Relaxed structures from a DFT study of Mg on Sn's site in free-standing monolayer 1T-SnS2

They can include metastable forms and reference structures, such as a clean host or a free molecule. Learned potentials proposed many of the starting structures, and made any amorphous part.

A slab (MgS72Sn35, charge +1, net moment 1 μB), relaxed in r2SCAN+rVV10:
108
Lattice="21.931 0 0 -10.9655 18.9928 0 0 0 19" pbc="T T F"
S 9.615 15.387 7.735
S 9.257 13.417 7.87
S 5.478 1.038 8.177
S 1.811 1.062 8.213
S 9.132 1.054 8.174
S 12.784 1.062 8.181
S 16.43 1.073 8.215
S -0.004 4.239 8.171
S 3.65 4.217 8.184
S 7.302 4.209 8.173
S 10.961 4.218 8.175
S 14.615 4.225 8.185
S 18.278 4.22 8.206
S -1.822 7.402 8.159
S 1.834 7.401 8.156
S 5.491 7.386 8.159
S 9.14 7.376 8.162
S 12.795 7.385 8.178
S 16.443 7.395 8.172
S 10.997 10.539 8.184
S -3.652 10.565 8.171
S 0.011 10.567 8.16
S 3.675 10.566 8.169
S 7.327 10.559 8.159
S 14.614 10.571 8.199
S -5.486 13.718 8.216
S -1.82 13.725 8.169
S 1.845 13.731 8.167
S 5.528 13.735 8.2
S -7.353 16.811 8.232
S -3.652 16.881 8.166
S -0.003 16.894 8.166
S 3.637 16.897 8.17
S 20.083 1.049 8.264
S 12.798 13.803 8.296
S 7.257 16.944 8.288
Sn 3.589 0.022 9.62
Sn 7.292 0.013 9.641
Sn 10.951 0.015 9.643
Sn 5.457 3.152 9.648
Sn 9.124 3.162 9.641
Sn -3.64 6.335 9.635
Sn 0.005 6.327 9.632
Sn 3.643 6.316 9.629
Sn 7.299 6.305 9.634
Sn 10.965 6.312 9.641
Sn 14.627 6.326 9.647
Sn 9.144 9.45 9.624
Sn -5.454 9.479 9.642
Sn -1.815 9.49 9.627
Sn 1.822 9.484 9.627
Sn 5.46 9.454 9.634
Sn 0.001 12.66 9.63
Sn 3.623 12.651 9.64
Sn -1.817 15.837 9.635
Sn 1.803 15.843 9.636
Sn 14.603 0.035 9.656
Sn 18.287 0.14 9.717
Sn 1.801 3.15 9.663
Sn -1.789 3.176 9.685
Sn 12.785 3.173 9.651
Sn 16.445 3.203 9.671
Sn 12.819 9.454 9.662
Sn -7.241 12.617 9.703
Sn 7.224 12.572 9.681
Sn 11.038 12.587 9.697
Sn -3.624 12.655 9.651
Sn -5.421 15.843 9.66
Sn 5.4 15.856 9.651
Mg 0.005 0.286 9.824
Sn -8.914 15.745 9.924
Sn 9.021 16.009 10.128
S -9.231 17.872 11.042
S 3.654 2.098 11.131
S 7.304 2.113 11.112
S 10.956 2.117 11.113
S 14.606 2.128 11.13
S -1.84 5.328 11.112
S 1.847 5.314 11.101
S 5.484 5.281 11.105
S 9.134 5.283 11.105
S 12.787 5.287 11.115
S 16.439 5.308 11.124
S 3.657 8.447 11.1
S 7.312 8.45 11.091
S 10.961 8.446 11.111
S 14.633 8.444 11.12
S -3.645 8.451 11.105
S 0.007 8.453 11.097
S -5.441 11.575 11.139
S -1.809 11.604 11.106
S 1.828 11.606 11.103
S 5.456 11.584 11.132
S 9.129 11.616 11.074
S 10.937 14.738 11.123
S -3.623 14.769 11.119
S 0.01 14.771 11.102
S 3.651 14.764 11.113
S -5.511 17.935 11.096
S -1.836 17.938 11.103
S 1.824 17.939 11.109
S 5.484 17.941 11.12
S 18.247 2.182 11.187
S 0.005 2.302 11.224
S 12.817 11.59 11.159
S 7.275 14.684 11.152
S 9.159 18.086 11.244
S -7.18 14.68 11.265

A slab (MgS72Sn35, charge +2), relaxed in HSE06:
108
Lattice="21.9573 0 0 -10.9787 19.0156 0 0 0 19" pbc="T T F"
S 11.596 17.318 7.73
S 1.616 0.126 7.779
S 5.576 1.061 7.768
S 7.297 4.223 7.922
S 9.167 1.031 7.996
S 16.331 1.109 7.96
S 3.534 4.205 8.019
S 10.968 4.214 7.977
S 14.619 4.24 8.019
S -1.834 7.425 8.045
S 5.466 7.41 7.98
S 9.131 7.385 7.96
S 12.807 7.386 7.982
S 16.467 7.41 8.036
S 10.969 10.541 7.964
S 7.312 10.605 8.026
S 14.656 10.572 8.021
S 12.818 13.747 8.023
S -7.174 16.657 8.004
S 12.789 1.044 8.056
S 20.05 1.098 8.063
S 0.03 4.242 8.061
S 18.28 4.255 8.054
S 1.809 7.426 8.052
S -3.64 10.575 8.079
S 0.011 10.6 8.095
S 3.663 10.62 8.076
S -5.436 13.694 8.101
S -1.806 13.737 8.126
S 1.867 13.761 8.138
S -3.613 16.854 8.077
S 0.041 16.895 8.114
S 5.547 13.808 8.184
S 9.153 13.868 8.179
S 3.734 16.906 8.153
S 7.587 16.9 8.389
Sn -7.131 18.919 9.022
Sn 18.134 0.184 9.303
Sn 5.455 3.168 9.316
Sn 9.128 3.168 9.407
Sn 7.301 6.325 9.404
Sn 10.962 6.329 9.421
Sn 9.137 9.47 9.432
Sn 12.82 9.474 9.435
Sn 11.004 12.579 9.43
Sn -3.616 18.994 9.426
Sn 10.975 0.007 9.524
Sn 14.591 0.025 9.542
Mg -0.114 0.198 9.499
Sn -1.844 3.195 9.499
Sn 12.779 3.183 9.471
Sn 16.428 3.239 9.492
Sn -3.676 6.369 9.5
Sn -0.039 6.407 9.504
Sn 3.663 6.392 9.451
Sn 14.623 6.35 9.47
Sn -5.489 9.508 9.502
Sn -1.831 9.528 9.53
Sn 1.833 9.54 9.525
Sn 5.486 9.515 9.472
Sn -7.302 12.648 9.504
Sn -9.119 15.796 9.503
Sn 7.318 12.629 9.572
Sn -3.635 12.651 9.57
Sn 0.017 12.687 9.577
Sn 3.672 12.696 9.588
Sn -5.416 15.776 9.576
Sn -1.79 15.839 9.568
Sn 1.852 15.856 9.591
Sn 1.753 3.403 9.692
Sn 5.509 15.876 9.679
Sn 9.139 15.636 9.978
S 3.529 1.881 10.607
S 7.226 2.102 10.812
S 5.45 5.22 10.842
S -5.606 18.025 10.822
S 10.93 2.138 10.92
S 14.622 2.146 10.943
S 18.268 2.095 10.935
S 0.004 2.2 10.933
S -1.845 5.312 10.943
S 9.107 5.263 10.859
S 12.773 5.29 10.904
S 7.305 8.412 10.883
S 10.963 8.432 10.875
S 14.62 8.438 10.925
S 3.681 8.461 10.939
S 9.167 11.556 10.925
S 12.817 11.554 10.906
S 16.445 5.3 10.953
S 1.855 5.427 11.034
S -3.67 8.46 10.965
S 0 8.475 10.978
S -5.502 11.609 10.985
S -1.818 11.617 11.019
S 1.847 11.624 11.02
S 5.502 11.592 11
S 11.118 14.542 11
S -7.334 14.79 10.984
S -3.632 14.789 11.039
S 0.02 14.802 11.038
S -1.859 17.987 10.973
S 1.83 17.988 11.015
S 5.571 18.058 10.976
S 3.675 14.809 11.073
S 7.272 14.718 11.229
S 10.059 17.681 11.219
S -9.819 17.635 11.27

A slab (MgS72Sn35, charge +2), relaxed in HSE06:
108
Lattice="21.9573 0 0 -10.9787 19.0156 0 0 0 19" pbc="T T F"
S 20.079 1.228 7.753
S 18.162 4.388 7.821
S 9.116 1.049 8.043
S 16.564 1.046 8.006
S 12.817 1.059 7.99
S 3.64 4.226 8.037
S 7.285 4.201 8.044
S 10.949 4.223 8.019
S 14.6 4.238 7.967
S 0.071 4.326 7.996
S 1.851 7.417 8.046
S 5.495 7.397 8.034
S 12.78 7.403 8.035
S -1.85 7.456 7.975
S 16.416 7.456 7.983
S -3.681 10.587 8.021
S 0.009 10.582 8.014
S 3.673 10.567 8.035
S -1.834 13.744 8.033
S 1.843 13.738 8.017
S 5.513 13.722 8.048
S -0.004 16.901 8.016
S 3.688 16.895 8.01
S 9.136 7.387 8.051
S 7.328 10.546 8.069
S 10.973 10.559 8.108
S 14.617 10.565 8.072
S -5.503 13.732 8.087
S 9.156 13.684 8.142
S -3.688 16.898 8.109
S 7.36 16.889 8.092
S 5.366 0.973 8.207
S 12.828 13.688 8.167
S -7.326 16.939 8.243
S 0.077 1.131 8.315
S 11.016 16.729 8.266
Sn 19.942 3.433 9.174
Sn 12.793 3.168 9.447
Sn 16.415 3.184 9.382
Sn 18.226 6.446 9.404
Sn -0.044 6.479 9.45
Sn 3.649 19.002 9.438
Sn 5.516 3.151 9.513
Sn 9.155 3.162 9.49
Sn 7.327 6.334 9.495
Sn 10.969 6.328 9.491
Sn 14.606 6.347 9.452
Sn 3.704 6.448 9.505
Sn 5.504 9.532 9.505
Sn 9.147 9.487 9.539
Sn 12.794 9.488 9.538
Sn 16.442 9.527 9.492
Sn -1.846 9.571 9.454
Sn 1.836 9.569 9.484
Sn 7.318 12.644 9.543
Sn -3.65 12.674 9.496
Sn 0.009 12.701 9.468
Sn 3.669 12.691 9.481
Sn -1.803 15.836 9.5
Sn 1.841 15.848 9.46
Sn 5.49 15.821 9.495
Sn 0.021 19.004 9.461
Sn 1.902 3.534 9.606
Sn 10.975 12.631 9.617
Sn 14.643 12.623 9.573
Sn -5.446 15.765 9.588
Sn 9.138 15.761 9.621
Sn 7.276 18.932 9.582
Sn -3.594 18.989 9.556
Sn 12.831 15.725 9.681
Sn -7.12 18.812 9.904
Mg 11.018 18.339 10.103
S 0.054 1.894 10.278
S 18.419 2.199 10.753
S -1.85 5.29 10.825
S 3.521 2.125 10.914
S 10.991 2.098 10.915
S 14.667 2.113 10.871
S 5.442 5.264 10.939
S 9.13 5.254 10.944
S 12.813 5.256 10.915
S 16.483 5.27 10.851
S 14.646 8.414 10.948
S -3.655 8.459 10.913
S -0.022 8.502 10.928
S -1.814 11.63 10.933
S 1.829 11.645 10.937
S 0.026 14.794 10.934
S 3.653 14.798 10.935
S 1.842 17.965 10.908
S 7.312 2.105 10.974
S 1.788 5.442 11.049
S 7.291 8.416 10.964
S 10.968 8.402 10.976
S 3.653 8.49 10.963
S -5.455 11.589 10.977
S 5.466 11.612 10.967
S 9.123 11.564 11.024
S 12.818 11.559 11.035
S 7.268 14.742 11.002
S -3.603 14.755 10.99
S -1.765 17.951 10.963
S 5.421 17.974 10.955
S -7.249 14.704 11.063
S 10.97 14.707 11.128
S 8.931 17.881 11.114
S -8.927 17.817 11.247
S -5.284 17.88 11.174

A slab (MgS72Sn35, charge +1, net moment 1 μB), relaxed in HSE06:
108
Lattice="21.9573 0 0 -10.9787 19.0156 0 0 0 19" pbc="T T F"
S 7.096 17.036 7.824
S 12.777 1.075 7.942
S 16.419 1.088 7.931
S -0.002 4.23 7.943
S -1.823 7.405 7.936
S 1.838 7.402 7.933
S 5.5 7.394 7.946
S 0.01 10.571 7.936
S 3.683 10.578 7.942
S 9.233 13.564 7.873
S 1.84 13.742 7.931
S 9.388 15.592 7.945
S -0.017 16.915 7.938
S 3.599 16.927 7.901
S 1.828 1.044 7.999
S 5.49 1.034 7.973
S 20.115 1.031 8.012
S 9.135 1.059 7.961
S 3.657 4.212 7.972
S 7.31 4.216 7.965
S 10.968 4.232 7.959
S 14.624 4.24 7.954
S 18.3 4.224 7.964
S 9.156 7.396 7.96
S 12.809 7.405 7.971
S 16.462 7.408 7.957
S -3.659 10.575 7.964
S 7.35 10.575 7.961
S 11.011 10.591 8.019
S 14.627 10.602 8.016
S -5.505 13.728 8.037
S -1.83 13.737 7.954
S 5.539 13.747 7.974
S -3.651 16.9 7.962
S -7.336 16.813 8.058
S 12.765 13.859 8.188
Sn 5.408 15.909 9.334
Sn 3.606 0.02 9.397
Sn 7.307 0.016 9.424
Sn 10.962 0.017 9.405
Sn 14.606 0.039 9.38
Sn 18.277 0.087 9.372
Sn 1.8 3.143 9.427
Sn -1.802 3.156 9.429
Sn 5.464 3.156 9.425
Sn 9.135 3.169 9.415
Sn 12.797 3.18 9.409
Sn 16.464 3.196 9.406
Sn -3.641 6.331 9.394
Sn 0.005 6.322 9.392
Sn 3.648 6.322 9.396
Sn 7.306 6.316 9.41
Sn 10.977 6.322 9.417
Sn 14.648 6.328 9.414
Sn -5.452 9.482 9.424
Sn -1.811 9.492 9.393
Sn 1.829 9.493 9.384
Sn 5.47 9.475 9.398
Sn 9.149 9.464 9.419
Sn -3.616 12.662 9.432
Sn 0.009 12.671 9.387
Sn 3.634 12.675 9.391
Sn -1.807 15.854 9.405
Sn 1.804 15.863 9.379
Sn 12.838 9.46 9.452
Sn -7.233 12.622 9.535
Sn 7.254 12.611 9.45
Sn -5.397 15.862 9.454
Mg -0.006 0.267 9.57
Sn 11.05 12.583 9.574
Sn -8.865 15.757 9.768
Sn 9.184 15.894 10.397
S -1.843 5.313 10.849
S 1.846 5.311 10.848
S 0.013 8.453 10.841
S 3.661 8.458 10.846
S 1.837 11.621 10.841
S 0.022 14.787 10.844
S 3.67 14.804 10.82
S -9.267 17.875 10.814
S 1.826 17.965 10.837
S 5.476 17.97 10.809
S 3.655 2.093 10.891
S 7.313 2.119 10.874
S 10.97 2.121 10.862
S 14.623 2.124 10.852
S 18.261 2.133 10.877
S 5.486 5.286 10.863
S 9.143 5.291 10.865
S 12.804 5.291 10.866
S 16.465 5.295 10.861
S -3.639 8.445 10.858
S 14.66 8.441 10.883
S 7.312 8.456 10.856
S 10.976 8.454 10.881
S -5.421 11.572 10.923
S -1.796 11.609 10.859
S 5.464 11.606 10.873
S 9.123 11.618 10.887
S -3.603 14.781 10.888
S -5.514 17.958 10.871
S -1.834 17.959 10.86
S -0.003 2.288 10.96
S 12.863 11.578 10.972
S 7.191 14.716 10.971
S 9.106 18.141 11.022
S -7.138 14.686 11.083
S 11.084 14.653 11.176

A slab (MgS72Sn35, charge -1, net moment 1 μB), relaxed in r2SCAN+rVV10:
108
Lattice="21.931 0 0 -10.9655 18.9928 0 0 0 19" pbc="T T F"
S 1.918 1.111 8.024
S 12.791 1.056 8.027
S 16.426 1.059 7.974
S 20.112 1.104 7.979
S 14.623 4.224 8.033
S 18.279 4.243 8.023
S 0.018 4.254 8.004
S -1.826 7.407 8.019
S 1.833 7.403 8.03
S 16.441 7.402 8.036
S 3.654 10.548 8.035
S 7.307 10.528 8.047
S -3.664 10.567 8.033
S -0.004 10.562 8.027
S -1.837 13.723 8.032
S 1.82 13.716 8.023
S 5.474 13.691 8.023
S 9.127 13.658 8.043
S 7.3 16.817 7.972
S -3.665 16.884 8.045
S -0.007 16.886 8.03
S 3.639 16.876 8.002
S 5.502 1.054 8.069
S 9.146 1.058 8.051
S 3.675 4.244 8.057
S 7.319 4.221 8.063
S 10.969 4.221 8.053
S 5.491 7.387 8.052
S 9.143 7.381 8.061
S 12.795 7.387 8.055
S 10.968 10.55 8.068
S 14.607 10.574 8.058
S -5.499 13.731 8.058
S 12.766 13.772 8.114
S -7.347 16.868 8.082
S 10.897 16.899 8.193
Sn 18.347 0.013 9.345
Sn 3.602 0.02 9.531
Sn 7.302 0.007 9.519
Sn 10.973 0.003 9.502
Sn 14.647 0.003 9.466
Mg 0.101 0.174 9.502
Sn -1.783 3.128 9.473
Sn 1.812 3.138 9.505
Sn 5.471 3.16 9.528
Sn 9.14 3.162 9.523
Sn 12.809 3.161 9.502
Sn 16.482 3.156 9.473
Sn -3.644 6.327 9.487
Sn 0.002 6.317 9.487
Sn 3.651 6.323 9.511
Sn 7.309 6.322 9.527
Sn 10.973 6.324 9.523
Sn 14.634 6.324 9.507
Sn -5.483 9.504 9.504
Sn -1.831 9.496 9.49
Sn 1.821 9.49 9.495
Sn 5.474 9.481 9.512
Sn 9.14 9.485 9.526
Sn 12.798 9.493 9.525
Sn 7.29 12.626 9.506
Sn -7.32 12.685 9.535
Sn -3.666 12.673 9.504
Sn -0.009 12.665 9.491
Sn 3.645 12.658 9.491
Sn 10.972 12.657 9.549
Sn 9.084 15.734 9.499
Sn -1.84 15.835 9.498
Sn 1.823 15.83 9.484
Sn 5.476 15.831 9.456
Sn -5.507 15.852 9.528
Sn -9.161 15.894 9.655
S 9.189 17.886 10.806
S 14.643 2.103 10.945
S 18.282 2.069 10.92
S -1.841 5.289 10.939
S 3.655 14.777 10.942
S 1.855 17.938 10.947
S 5.545 17.943 10.887
S 3.675 2.139 11.006
S 7.329 2.119 10.992
S 10.986 2.108 10.975
S 0.002 2.213 10.982
S 1.836 5.301 10.96
S 5.495 5.286 10.991
S 9.152 5.276 10.99
S 12.807 5.269 10.976
S 16.455 5.265 10.959
S -3.659 8.448 10.957
S -0.007 8.447 10.954
S 3.651 8.449 10.973
S 7.311 8.439 10.987
S 10.972 8.434 10.991
S 14.629 8.436 10.977
S -5.482 11.605 10.977
S -1.832 11.611 10.959
S 1.821 11.611 10.958
S 5.466 11.595 10.972
S 9.122 11.589 10.988
S 12.797 11.59 11.002
S 7.267 14.736 10.962
S 10.915 14.732 11.028
S -7.295 14.754 11.026
S -3.655 14.776 10.971
S 0 14.776 10.955
S -5.464 17.949 10.981
S -1.809 17.938 10.969
S -9.099 17.967 11.023

A slab (MgS72Sn35, charge -1, net moment 1 μB), relaxed in r2SCAN+rVV10:
108
Lattice="21.931 0 0 -10.9655 18.9928 0 0 0 19" pbc="T T F"
S 1.846 1.074 8.005
S 5.499 1.055 8.013
S 9.148 1.054 8.027
S 12.801 1.053 8.043
S 20.038 1.089 8.033
S -0.016 4.237 8.022
S 3.656 4.234 8.022
S 7.315 4.22 8.023
S 10.973 4.217 8.035
S -1.832 7.391 8.046
S 1.82 7.394 8.027
S 5.481 7.39 8.019
S 9.141 7.385 8.022
S 12.802 7.383 8.037
S 16.453 7.383 8.049
S -3.655 10.549 8.042
S 14.627 10.547 8.032
S -0.006 10.553 8.036
S 3.646 10.553 8.022
S 7.307 10.553 8.018
S 10.969 10.553 8.024
S -5.477 13.711 8.022
S -1.828 13.715 8.032
S 1.819 13.717 8.029
S 5.472 13.718 8.022
S 9.13 13.723 8.034
S 12.798 13.711 8.021
S 10.952 16.836 8.012
S -7.302 16.872 7.991
S -3.647 16.878 8.017
S 0 16.882 8.032
S 3.649 16.882 8.038
S 7.293 16.885 8.035
S 16.458 1.052 8.067
S 14.632 4.216 8.055
S 18.277 4.222 8.064
Sn 3.591 0.012 9.447
Sn 7.294 0.004 9.482
Sn 10.965 0 9.499
Sn -1.794 3.119 9.529
Sn 1.801 3.106 9.469
Sn 5.464 3.158 9.482
Sn 9.133 3.164 9.493
Sn 12.8 3.162 9.509
Sn 16.47 3.15 9.533
Sn -3.646 6.32 9.521
Sn 0.004 6.308 9.499
Sn 3.649 6.316 9.485
Sn 7.305 6.328 9.484
Sn 10.965 6.331 9.493
Sn 14.626 6.326 9.513
Sn -5.484 9.497 9.508
Sn -1.826 9.491 9.507
Sn 1.827 9.49 9.495
Sn 5.482 9.496 9.481
Sn 9.137 9.503 9.482
Sn 12.79 9.503 9.495
Sn -3.662 12.668 9.497
Sn -0.001 12.662 9.5
Sn 3.659 12.664 9.488
Sn 7.315 12.676 9.486
Sn 10.96 12.685 9.489
Sn 14.61 12.675 9.488
Sn -5.505 15.843 9.473
Sn -1.836 15.832 9.493
Sn 1.831 15.829 9.497
Sn 5.5 15.834 9.5
Sn 9.163 15.886 9.513
Sn 12.757 15.879 9.47
Mg -10.964 18.988 9.504
Sn 3.671 18.988 9.515
Sn 7.373 18.979 9.552
S 1.838 5.27 10.947
S 7.313 8.44 10.946
S 5.482 11.599 10.947
S -7.315 14.774 10.941
S -5.49 17.945 10.932
S 3.671 2.113 10.951
S 7.313 2.115 10.951
S 10.961 2.112 10.964
S 14.611 2.112 10.984
S 18.269 2.119 11.009
S 0.012 2.16 10.978
S -1.828 5.284 10.978
S 5.492 5.277 10.951
S 9.139 5.279 10.955
S 12.787 5.279 10.97
S 16.441 5.281 10.987
S -3.659 8.447 10.978
S 0.003 8.439 10.965
S 3.661 8.439 10.951
S 10.962 8.441 10.954
S 14.615 8.445 10.968
S -5.49 11.612 10.964
S -1.832 11.61 10.966
S 1.829 11.606 10.957
S 9.138 11.598 10.951
S 12.789 11.603 10.954
S -3.666 14.78 10.952
S -0.005 14.775 10.96
S 3.652 14.768 10.957
S 7.307 14.754 10.956
S 10.975 14.756 10.968
S -9.072 17.907 10.964
S -1.835 17.942 10.956
S 1.818 17.937 10.968
S 5.465 17.932 10.979
S 9.116 17.913 10.987

A slab (MgS72Sn35, charge -1, net moment 1 μB), relaxed in r2SCAN+rVV10:
108
Lattice="21.931 0 0 -10.9655 18.9928 0 0 0 19" pbc="T T F"
S 1.883 1.072 7.85
S 20.057 1.074 7.845
S 5.62 1.103 7.881
S 16.316 1.103 7.878
S 3.673 4.242 7.942
S 18.26 4.245 7.944
S 0.002 4.262 7.861
S 10.969 16.746 7.945
S 9.15 1.047 8.036
S 12.783 1.048 8.034
S 7.332 4.218 7.986
S 10.967 4.209 8.013
S 14.603 4.219 7.989
S -1.841 7.434 7.955
S 1.84 7.433 7.951
S 5.48 7.398 7.983
S 9.146 7.365 7.993
S 12.791 7.365 7.998
S 16.453 7.4 7.992
S 7.3 10.544 8
S 10.969 10.478 7.97
S 14.634 10.546 8.011
S -3.662 10.581 8.02
S -0.001 10.598 8.012
S 3.661 10.579 8.01
S 5.51 13.746 8.043
S 9.116 13.676 8.002
S 12.82 13.679 8.01
S -5.509 13.748 8.057
S -1.826 13.747 8.059
S 1.823 13.747 8.052
S -7.412 16.863 8.076
S -3.679 16.886 8.062
S -0.001 16.878 8.075
S 3.677 16.886 8.053
S 7.414 16.86 8.061
Mg 0.002 0.058 9.164
Sn 3.749 0.135 9.164
Sn 18.191 0.131 9.16
Sn -1.779 3.141 9.345
Sn 1.782 3.141 9.346
Sn 5.477 3.204 9.424
Sn 16.458 3.201 9.425
Sn -3.638 6.338 9.425
Sn 0.001 6.333 9.391
Sn 3.64 6.338 9.418
Sn 10.966 12.567 9.422
Sn 7.322 0.006 9.492
Sn 10.968 0.005 9.532
Sn 14.615 0.006 9.486
Sn 9.139 3.166 9.484
Sn 12.796 3.166 9.484
Sn 7.302 6.328 9.461
Sn 10.967 6.318 9.475
Sn 14.632 6.327 9.468
Sn -5.479 9.499 9.475
Sn -1.826 9.512 9.462
Sn 1.827 9.512 9.457
Sn 5.48 9.499 9.462
Sn 9.125 9.462 9.457
Sn 12.808 9.462 9.463
Sn -3.668 12.681 9.517
Sn 0.001 12.677 9.514
Sn 3.67 12.68 9.505
Sn 7.332 12.652 9.488
Sn 14.599 12.653 9.5
Sn -5.532 15.842 9.537
Sn -1.84 15.834 9.538
Sn 1.842 15.834 9.532
Sn 5.533 15.841 9.523
Sn 9.269 15.771 9.497
Sn 12.659 15.771 9.509
S 0 2.127 10.763
S 3.631 2.076 10.821
S 18.304 2.074 10.819
S -1.831 5.266 10.846
S 1.835 5.267 10.844
S 7.279 2.123 10.923
S 14.656 2.12 10.923
S 5.456 5.267 10.912
S 9.139 5.269 10.941
S 12.793 5.268 10.944
S 16.479 5.263 10.917
S -3.65 8.441 10.921
S 0.003 8.443 10.902
S 3.654 8.441 10.913
S 7.296 8.427 10.933
S 10.965 8.416 10.928
S 14.635 8.426 10.942
S 9.134 11.533 10.927
S 12.795 11.533 10.934
S -5.594 18.013 10.887
S 5.598 18.008 10.878
S 10.967 2.135 10.973
S -5.508 11.608 10.965
S -1.823 11.608 10.964
S 1.828 11.608 10.958
S 5.509 11.607 10.952
S 10.961 14.519 10.975
S -7.381 14.8 10.973
S -3.685 14.805 10.999
S 0.003 14.781 10.995
S 3.688 14.803 10.988
S 7.379 14.798 10.96
S -1.864 17.949 10.998
S 1.87 17.948 10.994
S 9.908 17.728 11.148
S -9.921 17.727 11.155

A slab (MgS72Sn35, charge -1, net moment 1 μB), relaxed in HSE06:
108
Lattice="21.9573 0 0 -10.9787 19.0156 0 0 0 19" pbc="T T F"
S 1.935 1.116 8.035
S 12.805 1.056 8.026
S 16.446 1.059 7.968
S 20.133 1.115 7.971
S 14.641 4.23 8.032
S 0.021 4.262 8.003
S 18.299 4.252 8.021
S -1.831 7.421 8.021
S 1.835 7.414 8.026
S 5.499 7.396 8.049
S 16.459 7.417 8.045
S 7.318 10.538 8.05
S -0.008 10.578 8.031
S 3.657 10.561 8.032
S -1.846 13.742 8.049
S 1.817 13.732 8.024
S 5.481 13.704 8.024
S 7.309 16.827 7.976
S -0.014 16.905 8.037
S 3.638 16.894 7.999
S 5.51 1.051 8.088
S 9.154 1.056 8.06
S 3.683 4.249 8.061
S 7.327 4.224 8.066
S 10.982 4.226 8.053
S 9.156 7.392 8.064
S 12.811 7.4 8.063
S -3.673 10.585 8.05
S 10.985 10.566 8.086
S 14.623 10.592 8.082
S 9.14 13.663 8.055
S -5.51 13.75 8.089
S -7.361 16.886 8.115
S -3.675 16.902 8.069
S 12.781 13.794 8.151
S 10.886 16.936 8.241
Sn 18.372 0.013 9.321
Sn 14.666 0.002 9.447
Sn 5.475 15.85 9.437
Sn 3.609 0.022 9.542
Sn 7.312 0.008 9.522
Sn 10.987 0.003 9.49
Mg 0.112 0.194 9.5
Sn -1.785 3.135 9.454
Sn 1.817 3.148 9.495
Sn 5.479 3.165 9.522
Sn 9.152 3.165 9.511
Sn 12.825 3.164 9.483
Sn 16.504 3.159 9.455
Sn -3.649 6.336 9.473
Sn 0.001 6.327 9.47
Sn 3.656 6.332 9.493
Sn 7.318 6.329 9.512
Sn 10.987 6.33 9.51
Sn 14.653 6.33 9.497
Sn -5.491 9.517 9.506
Sn -1.835 9.509 9.482
Sn 1.821 9.502 9.477
Sn 5.479 9.49 9.494
Sn 9.151 9.494 9.52
Sn 12.815 9.502 9.528
Sn 7.293 12.633 9.497
Sn -3.672 12.689 9.514
Sn -0.012 12.68 9.483
Sn 3.646 12.672 9.473
Sn 9.077 15.724 9.5
Sn 1.822 15.849 9.468
Sn -5.516 15.873 9.544
Sn -1.844 15.855 9.501
Sn -7.331 12.702 9.552
Sn 10.988 12.666 9.561
Sn -9.174 15.917 9.68
S 9.224 17.895 10.758
S 5.555 17.965 10.849
S 11.003 2.112 10.945
S 14.662 2.104 10.91
S 18.305 2.068 10.884
S -1.843 5.298 10.907
S 1.839 5.315 10.929
S 12.823 5.272 10.947
S 16.476 5.269 10.929
S -3.661 8.456 10.936
S -0.004 8.458 10.924
S 3.655 8.46 10.939
S -1.83 11.623 10.941
S 1.824 11.624 10.927
S 5.466 11.605 10.942
S 7.261 14.746 10.943
S 0.003 14.793 10.932
S 3.657 14.794 10.909
S 1.861 17.959 10.916
S 7.342 2.126 10.972
S 0.001 2.236 10.961
S 3.681 2.151 10.99
S 5.502 5.297 10.962
S 9.164 5.282 10.961
S 7.316 8.448 10.958
S 10.983 8.439 10.97
S 14.647 8.44 10.96
S -5.487 11.617 10.972
S 9.126 11.598 10.971
S 12.811 11.597 10.999
S 10.917 14.743 11.023
S -7.304 14.772 11.032
S -3.656 14.794 10.966
S -9.1 17.994 11.027
S -5.467 17.975 10.977
S -1.806 17.962 10.952
